Relaxed structures: R-3m NaHoS2(0001) on Pn-3m SiC2N4(110)

10 cells of NaHoS2(0001) on 2 of SiC2N4(110), with [1-100] along [001]; the film is strained by −2.5% and −4.5% in the plane and +2.7% along its normal. The learned potential PET-MAD placed the film on the substrate, for up to three pairs of terminations. DFT then relaxed up to 6 Å on each side of the interface, with the rest of the substrate held and the rest of the film rigid, and the same atoms of each slab alone.

The interface (32 C, 30 Ho, 64 N, 30 Na, 60 S and 16 Si atoms), relaxed in r2SCAN+rVV10:
232
Lattice="6.6394 0 0 0 18.7791 0 0 0 56" pbc="T T F"
N 1.835 4.974 7.601
N 1.835 14.364 7.601
C 1.459 5.056 8.717
C 1.459 14.445 8.717
N 1.134 5.14 9.942
N 1.134 14.53 9.942
N 4.663 1.501 10.824
N 4.663 10.89 10.824
C 5.068 2.673 10.94
C 5.068 12.063 10.94
N 5.552 3.739 11.01
Si 6.593 5.148 11.046
N 5.458 6.465 10.962
N 5.552 13.129 11.01
Si 6.593 14.537 11.046
N 5.458 15.854 10.962
C 4.734 7.362 11.177
C 4.734 16.752 11.177
N 3.877 8.237 11.421
N 3.877 17.627 11.421
Si 3.689 0.442 11.575
Si 3.689 9.831 11.575
N 2.428 1.002 12.476
N 2.428 10.392 12.476
N 0.525 5.235 12.636
N 0.525 14.624 12.636
C 1.696 0.453 13.3
C 1.696 9.843 13.3
C 1.457 4.982 13.362
C 1.457 14.372 13.362
N 0.966 0 14.108
N 2.354 4.695 14.108
N 0.966 9.389 14.108
N 2.354 14.084 14.108
Si 0 0 15.474
N 5.674 1.366 15.474
C 4.98 2.347 15.474
N 4.286 3.329 15.474
Si 3.32 4.695 15.474
N 4.286 6.061 15.474
C 4.98 7.042 15.474
N 5.674 8.024 15.474
Si 0 9.389 15.474
N 5.674 10.755 15.474
C 4.98 11.737 15.474
N 4.286 12.718 15.474
Si 3.32 14.084 15.474
N 4.286 15.45 15.474
C 4.98 16.432 15.474
N 5.674 17.413 15.474
N 0.966 0 16.84
N 2.354 4.695 16.84
N 0.966 9.389 16.84
N 2.354 14.084 16.84
C 1.66 0 17.822
C 1.66 4.695 17.822
C 1.66 9.389 17.822
C 1.66 14.084 17.822
N 2.354 0 18.803
N 0.966 4.695 18.803
N 2.354 9.389 18.803
N 0.966 14.084 18.803
Si 3.32 0 20.169
N 4.286 1.366 20.169
C 4.98 2.347 20.169
N 5.674 3.329 20.169
Si 0 4.695 20.169
N 5.674 6.061 20.169
C 4.98 7.042 20.169
N 4.286 8.024 20.169
Si 3.32 9.389 20.169
N 4.286 10.755 20.169
C 4.98 11.737 20.169
N 5.674 12.718 20.169
Si 0 14.084 20.169
N 5.674 15.45 20.169
C 4.98 16.432 20.169
N 4.286 17.413 20.169
N 2.344 9.324 21.529
N 0.96 14.057 21.538
N 2.341 18.775 21.526
N 0.956 4.701 21.572
C 1.489 0.502 22.219
C 1.893 4.761 22.299
C 1.59 9.849 22.321
C 1.924 14.195 22.258
N 0.633 1.008 22.898
N 2.836 4.737 23.074
N 0.83 10.354 23.102
N 2.822 14.3 23.052
Si 4.468 14.688 23.417
N 3.953 7.223 23.697
Si 4.024 5.614 23.796
C 4.585 8.271 23.893
N 5.117 9.319 23.994
C 4.784 17.393 24.105
N 5.096 18.568 24.068
N 4.39 16.255 24.151
Si 6.403 0.81 24.369
N 5.696 2.407 24.531
C 5.442 3.551 24.521
N 5.223 4.786 24.529
Si 6.594 10.095 24.559
N 4.884 13.611 24.715
C 5.52 12.6 24.892
N 6.157 11.603 25.166
N 0.65 9.027 25.58
N 0.665 0.41 25.67
C 1.618 0.929 26.318
C 1.693 8.883 26.271
N 2.659 8.686 26.932
N 2.516 1.35 26.968
Na 2.939 2.977 28.615
Na 2.981 7.064 28.629
Na 2.975 10.432 28.582
Na 2.963 18.385 28.594
Na 2.989 14.423 28.698
S 4.098 5.026 30.217
S 4.102 12.505 30.206
S 0.797 14.421 30.246
S 4.099 16.334 30.213
S 4.124 1.281 30.333
S 0.795 3.146 30.298
S 0.802 6.916 30.291
S 4.13 8.779 30.336
S 0.804 10.643 30.282
S 0.799 18.195 30.291
Ho 5.238 14.42 31.736
Ho 5.249 3.165 31.8
Ho 1.911 5.03 31.808
Ho 5.253 6.893 31.797
Ho 5.257 10.665 31.8
Ho 1.903 12.535 31.795
Ho 1.901 16.304 31.802
Ho 5.253 18.175 31.803
Ho 1.903 1.277 31.855
Ho 1.907 8.783 31.852
S 6.337 1.276 33.408
S 3.048 3.166 33.407
S 6.354 5.03 33.398
S 3.051 6.895 33.404
S 6.34 8.784 33.405
S 3.046 10.682 33.4
S 6.341 12.565 33.365
S 3.053 14.418 33.359
S 6.338 16.274 33.368
S 3.044 18.159 33.404
Na 4.157 1.275 35.192
Na 0.837 3.152 35.192
Na 4.157 5.03 35.192
Na 0.837 6.908 35.192
Na 4.157 8.786 35.192
Na 0.837 10.664 35.192
Na 4.157 12.542 35.192
Na 0.837 14.42 35.192
Na 4.157 16.298 35.192
Na 0.837 18.176 35.192
S 1.935 1.274 36.993
S 5.255 3.152 36.993
S 1.935 5.03 36.993
S 5.255 6.908 36.993
S 1.935 8.786 36.993
S 5.255 10.664 36.993
S 1.935 12.542 36.993
S 5.255 14.42 36.993
S 1.935 16.298 36.993
S 5.255 18.176 36.993
Ho 6.371 1.274 38.557
Ho 3.052 3.152 38.557
Ho 6.371 5.03 38.557
Ho 3.052 6.908 38.557
Ho 6.371 8.786 38.557
Ho 3.052 10.664 38.557
Ho 6.371 12.542 38.557
Ho 3.052 14.42 38.557
Ho 6.371 16.298 38.557
Ho 3.052 18.176 38.557
S 4.166 1.274 40.121
S 0.846 3.152 40.121
S 4.166 5.03 40.121
S 0.846 6.908 40.121
S 4.166 8.786 40.121
S 0.846 10.664 40.121
S 4.166 12.542 40.121
S 0.846 14.42 40.121
S 4.166 16.297 40.121
S 0.846 18.175 40.121
Na 1.944 1.275 41.922
Na 5.263 3.152 41.922
Na 1.944 5.03 41.922
Na 5.263 6.908 41.922
Na 1.944 8.786 41.922
Na 5.263 10.664 41.922
Na 1.944 12.542 41.922
Na 5.263 14.42 41.922
Na 1.944 16.298 41.922
Na 5.263 18.176 41.922
S 6.392 1.274 43.715
S 3.042 3.153 43.724
S 6.392 5.03 43.715
S 3.042 6.908 43.724
S 6.392 8.786 43.715
S 3.042 10.664 43.724
S 6.392 12.541 43.715
S 3.042 14.42 43.724
S 6.392 16.297 43.715
S 3.042 18.176 43.724
Ho 4.194 1.272 45.282
Ho 0.84 3.149 45.314
Ho 4.194 5.028 45.282
Ho 0.84 6.905 45.314
Ho 4.194 8.783 45.282
Ho 0.84 10.661 45.314
Ho 4.194 12.539 45.282
Ho 0.84 14.416 45.314
Ho 4.194 16.295 45.282
Ho 0.84 18.172 45.314
S 1.968 1.273 46.898
S 5.306 3.152 46.86
S 1.968 5.029 46.898
S 5.306 6.908 46.86
S 1.968 8.785 46.898
S 5.306 10.664 46.86
S 1.968 12.541 46.898
S 5.306 14.42 46.86
S 1.968 16.297 46.898
S 5.306 18.175 46.86
Na 3.127 3.15 48.304
Na 3.127 6.906 48.304
Na 3.127 10.662 48.304
Na 3.127 14.418 48.304
Na 3.127 18.174 48.304

The strained slab of R-3m NaHoS2(0001) alone (30 Ho, 30 Na and 60 S atoms), relaxed in r2SCAN+rVV10:
120
Lattice="6.6394 0 0 0 18.7791 0 0 0 33.6" pbc="T T F"
Na 2.855 3.183 7.079
Na 2.854 6.939 7.08
Na 2.854 10.694 7.079
Na 2.854 14.451 7.08
Na 2.854 18.206 7.08
S 4.018 1.305 8.482
S 0.674 3.183 8.519
S 4.017 5.061 8.482
S 0.674 6.939 8.519
S 4.017 8.817 8.483
S 0.673 10.695 8.519
S 4.018 12.573 8.482
S 0.673 14.451 8.519
S 4.017 16.328 8.483
S 0.674 18.206 8.519
Ho 1.786 1.305 10.077
Ho 5.144 3.183 10.051
Ho 1.786 5.061 10.078
Ho 5.143 6.939 10.051
Ho 1.786 8.816 10.078
Ho 5.143 10.694 10.052
Ho 1.786 12.572 10.076
Ho 5.143 14.45 10.052
Ho 1.786 16.328 10.078
Ho 5.144 18.206 10.051
S 6.23 1.305 11.625
S 2.938 3.183 11.621
S 6.23 5.061 11.625
S 2.938 6.939 11.621
S 6.23 8.817 11.626
S 2.938 10.695 11.621
S 6.23 12.573 11.625
S 2.938 14.45 11.621
S 6.23 16.328 11.626
S 2.938 18.206 11.621
Na 4.04 1.306 13.433
Na 0.721 3.183 13.433
Na 4.04 5.061 13.433
Na 0.721 6.939 13.433
Na 4.04 8.817 13.433
Na 0.721 10.695 13.433
Na 4.04 12.573 13.433
Na 0.721 14.451 13.433
Na 4.04 16.329 13.433
Na 0.721 18.207 13.433
S 1.819 1.305 15.233
S 5.139 3.183 15.233
S 1.819 5.061 15.233
S 5.139 6.939 15.233
S 1.819 8.817 15.233
S 5.139 10.695 15.233
S 1.819 12.573 15.233
S 5.139 14.451 15.233
S 1.819 16.329 15.233
S 5.139 18.207 15.233
Ho 6.255 1.306 16.798
Ho 2.935 3.183 16.798
Ho 6.255 5.061 16.798
Ho 2.935 6.939 16.798
Ho 6.255 8.817 16.798
Ho 2.935 10.695 16.798
Ho 6.255 12.573 16.798
Ho 2.935 14.451 16.798
Ho 6.255 16.329 16.798
Ho 2.935 18.207 16.798
S 4.05 1.305 18.362
S 0.73 3.183 18.362
S 4.05 5.061 18.362
S 0.73 6.939 18.362
S 4.05 8.817 18.362
S 0.73 10.695 18.362
S 4.05 12.573 18.362
S 0.73 14.451 18.362
S 4.05 16.328 18.362
S 0.73 18.206 18.362
Na 1.827 1.306 20.162
Na 5.147 3.183 20.162
Na 1.827 5.061 20.162
Na 5.147 6.939 20.162
Na 1.827 8.817 20.162
Na 5.147 10.695 20.162
Na 1.827 12.573 20.162
Na 5.147 14.451 20.162
Na 1.827 16.329 20.162
Na 5.147 18.207 20.162
S 6.276 1.305 21.955
S 2.925 3.184 21.965
S 6.276 5.061 21.955
S 2.925 6.939 21.965
S 6.276 8.817 21.955
S 2.925 10.695 21.965
S 6.276 12.572 21.955
S 2.925 14.451 21.965
S 6.276 16.328 21.955
S 2.925 18.207 21.965
Ho 4.078 1.303 23.523
Ho 4.078 5.059 23.523
Ho 4.078 8.814 23.523
Ho 4.078 12.57 23.523
Ho 4.078 16.326 23.523
Ho 0.723 3.18 23.555
Ho 0.723 6.936 23.555
Ho 0.723 10.692 23.555
Ho 0.723 14.447 23.555
Ho 0.723 18.203 23.555
S 1.852 1.304 25.139
S 5.19 3.183 25.101
S 1.852 5.06 25.139
S 5.19 6.939 25.101
S 1.852 8.816 25.139
S 5.19 10.695 25.101
S 1.852 12.572 25.139
S 5.19 14.451 25.101
S 1.852 16.328 25.139
S 5.19 18.206 25.101
Na 3.011 3.181 26.544
Na 3.011 6.937 26.544
Na 3.011 10.693 26.544
Na 3.011 14.449 26.544
Na 3.011 18.205 26.544
